Relaxed surfaces of Cd3ReO6 (P21/c)

Miller indices refer to the conventional cell with roughly a = 5.4 Å, b = 5.6 Å, c = 9.6 Å, beta = 124.4°. A slab's termination, or an adsorbate's site, needn't be the most stable one. Unless it was free, the lattice is the bulk crystal's, which may come from another functional.

A (010) slab (24 Cd, 48 O and 8 Re atoms), relaxed in r2SCAN with the first 32 atoms held:
80
Lattice="9.7911 0 0 3.451 9.1113 0 0 0 26.0777" pbc="T T F"
O 9.359 3.818 11.261
O 6.189 8.374 11.261
Cd 5.025 3.454 11.393
Cd 11.646 8.01 11.393
Cd 4.896 0 11.643
Re 8.206 2.278 11.643
Cd 1.726 4.556 11.643
Re 5.036 6.834 11.643
Cd 1.596 1.102 11.893
Cd 8.217 5.657 11.893
O 7.053 0.738 12.025
O 3.883 5.293 12.025
O 6.921 3.396 12.569
O 3.751 7.952 12.569
O 4.215 1.927 12.843
O 10.836 6.483 12.843
O 9.111 1.927 13.234
O 5.941 6.483 13.234
O 2.026 3.396 13.509
O 8.647 7.952 13.509
O 2.158 0.738 14.052
O 8.779 5.293 14.052
Cd 6.491 1.102 14.184
Cd 3.321 5.657 14.184
Cd 0 0 14.435
Re 3.311 2.278 14.435
Cd 6.621 4.556 14.435
Re 9.932 6.834 14.435
Cd 9.921 3.454 14.685
Cd 6.751 8.01 14.685
O 4.463 3.818 14.817
O 11.084 8.374 14.817
O 4.44 1.89 7.601
O 11.061 6.446 7.601
O 2.171 3.44 8.037
O 8.792 7.996 8.037
Cd 9.407 0.575 8.597
Cd 9.664 3.271 8.612
Cd 6.237 5.131 8.597
Cd 6.494 7.827 8.613
O 2.206 0.762 8.657
Cd 6.261 1.038 8.733
O 8.827 5.318 8.657
Cd 3.091 5.594 8.732
Re 3.228 2.24 8.843
Re 9.849 6.796 8.843
O 4.454 3.989 9.247
O 11.076 8.545 9.247
O 4.593 1.501 10.073
O 7.356 2.592 10.052
O 11.214 6.056 10.073
O 4.186 7.147 10.052
O 2.411 2.678 10.527
O 9.032 7.234 10.527
O 9.415 1.129 10.836
O 6.245 5.685 10.836
O 4.52 1.129 15.242
O 11.141 5.685 15.242
O 7.307 2.678 15.55
O 4.137 7.234 15.55
O 9.488 1.501 16.004
O 2.46 2.592 16.026
O 6.318 6.056 16.004
O 9.082 7.147 16.026
O 9.35 3.989 16.83
O 6.18 8.545 16.83
Re 8.123 2.24 17.235
Re 4.953 6.796 17.235
Cd 1.365 1.038 17.345
Cd 7.986 5.594 17.345
O 7.101 0.762 17.421
O 3.931 5.318 17.421
Cd 4.512 0.575 17.481
Cd 4.768 3.271 17.466
Cd 11.133 5.131 17.481
Cd 11.39 7.827 17.464
O 7.067 3.44 18.041
O 3.897 7.996 18.04
O 9.335 1.89 18.476
O 6.165 6.446 18.476

A (010) slab (24 Cd, 48 O and 8 Re atoms), relaxed in r2SCAN with the first 40 atoms held:
80
Lattice="9.7911 0 0 3.451 9.1113 0 0 0 26.0777" pbc="T T F"
O 4.443 1.895 6.352
O 11.064 6.451 6.353
O 2.17 3.44 6.786
O 8.792 7.995 6.785
Cd 9.409 0.571 7.349
Cd 6.239 5.126 7.349
O 2.209 0.761 7.405
Cd 9.664 3.268 7.369
O 8.83 5.316 7.405
Cd 6.493 7.824 7.368
Cd 6.26 1.04 7.483
Cd 3.09 5.595 7.483
Re 3.228 2.24 7.593
Re 9.849 6.796 7.593
O 4.451 3.991 8
O 11.072 8.547 8
O 4.591 1.502 8.824
O 7.356 2.593 8.802
O 11.212 6.058 8.825
O 4.186 7.148 8.802
O 2.407 2.678 9.276
O 9.028 7.234 9.276
O 9.415 1.129 9.586
O 6.245 5.685 9.586
O 9.359 3.818 10.011
O 6.189 8.374 10.011
Cd 5.025 3.454 10.143
Cd 11.646 8.01 10.143
Cd 4.896 0 10.393
Re 8.206 2.278 10.393
Cd 1.726 4.556 10.393
Re 5.036 6.834 10.393
Cd 1.596 1.102 10.643
Cd 8.217 5.657 10.643
O 7.053 0.738 10.775
O 3.883 5.293 10.775
O 6.921 3.396 11.319
O 3.751 7.952 11.319
O 4.215 1.927 11.593
O 10.836 6.483 11.593
O 9.063 1.973 12.023
O 5.893 6.529 12.023
O 2.012 3.326 12.31
O 8.633 7.882 12.31
O 2.166 0.784 12.798
O 8.787 5.34 12.798
Cd 6.564 1.298 12.961
Cd 3.394 5.853 12.96
Cd 9.804 0.049 13.235
Re 3.35 2.388 13.199
Cd 6.634 4.604 13.235
Re 9.971 6.944 13.199
O 4.413 3.861 13.405
O 11.034 8.417 13.405
Cd 9.846 3.492 13.547
Cd 6.676 8.047 13.547
O 4.587 1.159 13.983
O 11.208 5.715 13.983
O 7.348 2.778 14.425
O 4.178 7.334 14.425
O 9.503 1.531 14.817
O 2.55 2.57 14.831
O 6.333 6.087 14.817
O 9.171 7.126 14.831
O 9.423 4.005 15.729
O 6.253 8.561 15.729
Cd 1.41 1.05 16.11
Re 8.161 2.251 16.09
Cd 8.031 5.606 16.11
Re 4.991 6.807 16.09
Cd 4.615 0.633 16.168
O 7.125 0.77 16.233
Cd 11.236 5.189 16.168
O 3.955 5.325 16.233
Cd 4.785 3.279 16.713
Cd 11.406 7.834 16.713
O 7.143 3.437 16.952
O 3.973 7.993 16.952
O 9.372 1.836 17.306
O 6.202 6.392 17.305

A (010) slab with O added as an adsorbate (24 Cd, 49 O and 8 Re atoms), relaxed in r2SCAN with the first 40 atoms held:
81
Lattice="3.451 9.1113 0 -9.7911 0 0 0 0 26.0777" pbc="T T F"
O -5.349 1.895 6.352
O 1.273 6.451 6.353
O -7.621 3.44 6.786
O -0.999 7.995 6.785
Cd -0.382 0.571 7.349
Cd -3.552 5.126 7.349
O -7.582 0.761 7.405
Cd -0.127 3.268 7.369
O -0.961 5.316 7.405
Cd -3.298 7.824 7.368
Cd -3.531 1.04 7.483
Cd -6.701 5.595 7.483
Re -6.564 2.24 7.593
Re 0.057 6.796 7.593
O -5.34 3.991 8
O 1.281 8.547 8
O -5.2 1.502 8.824
O -2.435 2.593 8.802
O 1.421 6.058 8.825
O -5.606 7.148 8.802
O -7.384 2.678 9.276
O -0.763 7.234 9.276
O -0.376 1.129 9.586
O -3.546 5.685 9.586
O -0.432 3.818 10.011
O -3.602 8.374 10.011
Cd -4.766 3.454 10.143
Cd 1.855 8.01 10.143
Cd -4.896 0 10.393
Re -1.585 2.278 10.393
Cd 1.726 4.556 10.393
Re -4.755 6.834 10.393
Cd -8.195 1.102 10.643
Cd -1.574 5.657 10.643
O -2.738 0.738 10.775
O -5.908 5.293 10.775
O -2.87 3.396 11.319
O -6.04 7.952 11.319
O -5.576 1.927 11.593
O 1.045 6.483 11.593
O -0.699 1.933 11.983
O -3.842 6.497 11.998
O -7.766 3.363 12.335
O -1.179 7.883 12.286
O -7.613 0.816 12.85
O -0.964 5.354 12.858
Cd -3.211 1.231 12.97
Cd -6.435 5.758 12.956
Re -6.425 2.336 13.21
Re 0.156 6.923 13.193
Cd -3.141 4.567 13.331
O 1.267 8.396 13.335
Cd -6.318 9.021 13.265
O -5.355 3.812 13.41
Cd 0.041 3.372 13.47
Cd -3.145 7.955 13.571
O -5.258 1.154 14.023
O 1.406 5.821 14.087
O -5.409 7.158 14.309
O -2.512 2.691 14.386
O -0.255 1.421 14.745
O -0.646 7.371 14.8
O -7.264 2.704 14.9
O -3.263 5.944 15.045
O -0.506 3.839 15.578
O -3.539 8.466 15.734
Cd -8.361 0.959 16.026
Cd 1.665 4.525 15.97
Cd -5.027 0.338 16.133
O -2.579 0.684 16.105
Re -1.599 2.254 16.068
Re -4.738 6.662 16.115
O -5.727 5.152 16.212
Cd -1.377 5.759 16.281
Cd 1.579 7.763 16.339
Cd -4.975 3.028 16.644
O -5.955 7.821 16.758
O -2.688 3.301 16.985
O 0.662 6.053 17.085
O -0.383 1.792 17.256
O -3.675 6.462 17.466

A (010) slab with O added as an adsorbate (24 Cd, 49 O and 8 Re atoms, net moment 2 μB), relaxed in r2SCAN with the first 40 atoms held:
81
Lattice="3.451 9.1113 0 -9.7911 0 0 0 0 26.0777" pbc="T T F"
O -5.349 1.895 6.352
O 1.273 6.451 6.353
O -7.621 3.44 6.786
O -0.999 7.995 6.785
Cd -0.382 0.571 7.349
Cd -3.552 5.126 7.349
O -7.582 0.761 7.405
Cd -0.127 3.268 7.369
O -0.961 5.316 7.405
Cd -3.298 7.824 7.368
Cd -3.531 1.04 7.483
Cd -6.701 5.595 7.483
Re -6.564 2.24 7.593
Re 0.057 6.796 7.593
O -5.34 3.991 8
O 1.281 8.547 8
O -5.2 1.502 8.824
O -2.435 2.593 8.802
O 1.421 6.058 8.825
O -5.606 7.148 8.802
O -7.384 2.678 9.276
O -0.763 7.234 9.276
O -0.376 1.129 9.586
O -3.546 5.685 9.586
O -0.432 3.818 10.011
O -3.602 8.374 10.011
Cd -4.766 3.454 10.143
Cd 1.855 8.01 10.143
Cd -4.896 0 10.393
Re -1.585 2.278 10.393
Cd 1.726 4.556 10.393
Re -4.755 6.834 10.393
Cd -8.195 1.102 10.643
Cd -1.574 5.657 10.643
O -2.738 0.738 10.775
O -5.908 5.293 10.775
O -2.87 3.396 11.319
O -6.04 7.952 11.319
O -5.576 1.927 11.593
O 1.045 6.483 11.593
O -3.856 6.557 12.036
O -0.736 1.906 12.108
O -7.829 3.438 12.429
O -1.251 7.955 12.385
O -0.885 5.365 12.827
O -7.659 0.824 12.861
Cd -6.36 5.915 12.915
Cd -3.03 1.462 13.064
Re -6.451 2.395 13.127
Cd -3.239 4.755 13.056
Re 0.103 6.975 13.117
Cd -0.016 0.054 13.252
O 1.198 8.511 13.306
O -5.4 3.949 13.457
Cd -0.101 3.363 13.597
Cd -3.346 8.034 13.589
O -4.948 1.36 14.165
O 1.65 6.094 14.159
O -2.43 3.223 14.328
O -5.492 7.363 14.43
O -7.072 2.506 14.926
O -0.58 7.079 14.851
O -3.296 6.053 14.992
O -0.7 0.802 15.53
Cd -4.334 3.18 15.459
Cd 1.95 7.837 15.515
O 0.255 3.88 15.673
Cd -7.573 4.567 15.679
Cd -1.526 4.981 15.7
Cd -1.513 8.924 15.793
O -3.638 8.546 15.895
Cd -8.415 1.195 16.06
O -5.487 5.038 16.172
Re -4.653 6.71 16.23
O -2.941 0.282 16.329
O -6.037 7.524 16.96
O -2.604 2.961 17.103
Re -1.714 1.444 17.216
O -0.06 1.895 17.634
O -3.6 6.496 17.556
O -2.109 0.752 18.716

A (010) slab (24 Cd, 48 O and 8 Re atoms), relaxed in r2SCAN with the first 40 atoms held:
80
Lattice="3.451 9.1113 0 -9.7911 0 0 0 0 26.0777" pbc="T T F"
O -5.349 1.895 6.352
O 1.273 6.451 6.353
O -7.621 3.44 6.786
O -0.999 7.995 6.785
Cd -0.382 0.571 7.349
Cd -3.552 5.126 7.349
O -7.582 0.761 7.405
Cd -0.127 3.268 7.369
O -0.961 5.316 7.405
Cd -3.298 7.824 7.368
Cd -3.531 1.04 7.483
Cd -6.701 5.595 7.483
Re -6.564 2.24 7.593
Re 0.057 6.796 7.593
O -5.34 3.991 8
O 1.281 8.547 8
O -5.2 1.502 8.824
O -2.435 2.593 8.802
O 1.421 6.058 8.825
O -5.606 7.148 8.802
O -7.384 2.678 9.276
O -0.763 7.234 9.276
O -0.376 1.129 9.586
O -3.546 5.685 9.586
O -0.432 3.818 10.011
O -3.602 8.374 10.011
Cd -4.766 3.454 10.143
Cd 1.855 8.01 10.143
Cd -4.896 0 10.393
Re -1.585 2.278 10.393
Cd 1.726 4.556 10.393
Re -4.755 6.834 10.393
Cd -8.195 1.102 10.643
Cd -1.574 5.657 10.643
O -2.738 0.738 10.775
O -5.908 5.293 10.775
O -2.87 3.396 11.319
O -6.04 7.952 11.319
O -5.576 1.927 11.593
O 1.045 6.483 11.593
O -0.709 1.952 12.001
O -3.879 6.506 12.001
O -7.78 3.315 12.312
O -1.155 7.876 12.316
O -7.608 0.788 12.854
O -0.988 5.347 12.855
Cd -3.218 1.228 12.961
Cd -6.388 5.79 12.959
Re -6.44 2.344 13.212
Re 0.183 6.898 13.214
Cd -3.158 4.507 13.258
Cd -6.326 9.065 13.256
O -5.367 3.825 13.39
O 1.259 8.378 13.392
Cd 0.051 3.415 13.531
Cd -3.118 7.971 13.531
O -5.218 1.165 14.009
O 1.405 5.717 14.008
O -2.396 2.669 14.403
O -5.561 7.227 14.401
O -0.198 1.453 14.791
O -3.363 6.011 14.79
O -7.232 2.689 14.88
O -0.605 7.246 14.884
O -0.351 3.901 15.704
O -3.521 8.457 15.708
Cd -4.957 0.249 16.078
Cd -8.267 0.997 16.065
Re -1.552 2.125 16.086
Cd 1.663 4.804 16.077
Cd -1.645 5.554 16.068
Re -4.723 6.68 16.083
O -2.513 0.592 16.179
O -5.684 5.146 16.169
Cd -4.983 2.985 16.553
Cd 1.633 7.539 16.56
O -2.628 3.253 16.931
O -5.801 7.805 16.93
O -0.32 1.762 17.29
O -3.493 6.313 17.288
